Li3AgH4S4 (P2)

This crystal was built from LiHSe (Ama2; itself a constructed crystal) by replacing 25% of the Li by Na in an ordered pattern, then replacing Na by Ag, then replacing Se by S.

How was it computed?
Our DFT code relaxed the cell in HSE06, with our DFT code's soft PAW datasets, plane waves to 420 eV, Gaussian smearing of 0.02 eV. A copy was also relaxed with r2SCAN (our DFT code) and the machine-learned potential PET-OMat-S.

Computing times, on virtual CPUs of a shared AMD EPYC server
Method | k-points | One run
HSE06 (our DFT code) | 5×4×4 | 72 s on 2 CPUs
HSE06 (VASP) | 3×3×3 | not given
r2SCAN (our DFT code) | 5×4×4 | 45 s on 1 CPU
rSCAN (VASP) | 5×4×4 | not given
LMBJ (VASP) | 5×4×4 | not given
HSEsol (our DFT code) | 3×3×3 | 60 s on 1 CPU
HSE06+BSE (VASP) | 5×4×4 | not given
PET-OMat-S | n/a | under 1 s on 1 CPU
One run is the wall time to compute the 12-atom cell from scratch, at fixed geometry with those k-points, plus any analysis of its bands, orbitals and charges, which differs between methods. Semilocal runs correct the energies, forces and stresses of HSE06 (VASP) and HSEsol (our DFT code) for a coarse k-mesh, and a single run's time leaves them out. The time of a method with +BSE in its name includes its semilocal bands and screening, but not the run whose gap it borrows.

The formation energy's elemental references include the S8 molecule.

What does the calculation predict?
Property | HSE06 | r2SCAN | PET-OMat-S
Band gap (eV) | 3.99 | 3.28 | n/a
Formation energy (eV/atom) | −0.683 | −0.700 | −0.629
Volume per atom (Å³) | 16.45 | 16.22 | 16.57
Bulk modulus (GPa) | n/a | n/a | 23
Harmonic-mean electron mass (m_e) | 0.441 | 0.456 | n/a

In HSE06 the gap is direct in this ordered cell; the valence edge is mainly S p and Ag d; the conduction edge is mainly S s and Ag s. LMBJ in the program VASP disagrees on the harmonic-mean electron mass, giving 0.639 m_e. Excitons were added by the Bethe-Salpeter equation (HSE06+BSE, in VASP), on r2SCAN bands moved rigidly to the gap of HSE06. The equation's k-mesh and limited bands can put its refractive index 5% off, or 10% near the absorption edge. HSE06's gap is often 1 to 3 eV too narrow in a wide-gap crystal, and about 1 eV in a thin film, which puts the excitons too low by as much, and an index up to 15% too high. In HSE06+BSE, the mean refractive index at 589 nm is 2.11.

What is known of its stability?
At 0 K, PBEsol in our DFT code finds no imaginary vibration at the zone centre.

Where are the atoms?
The crystal is monoclinic, P2 (No. 3), with a = 5.651 Å, b = 5.654 Å, c = 6.180 Å, β = 91.8°. Its sites are H 2e (0.074, 0.447, 0.235), 2e (0.553, 0.929, 0.244); Ag 1a (0, 0.977, 0); Li 1c (1/2, 0.495, 0), 1b (0, 0.016, 1/2), 1d (1/2, 0.504, 1/2); S 2e (0.240, 0.277, 0.255), 2e (0.726, 0.766, 0.262).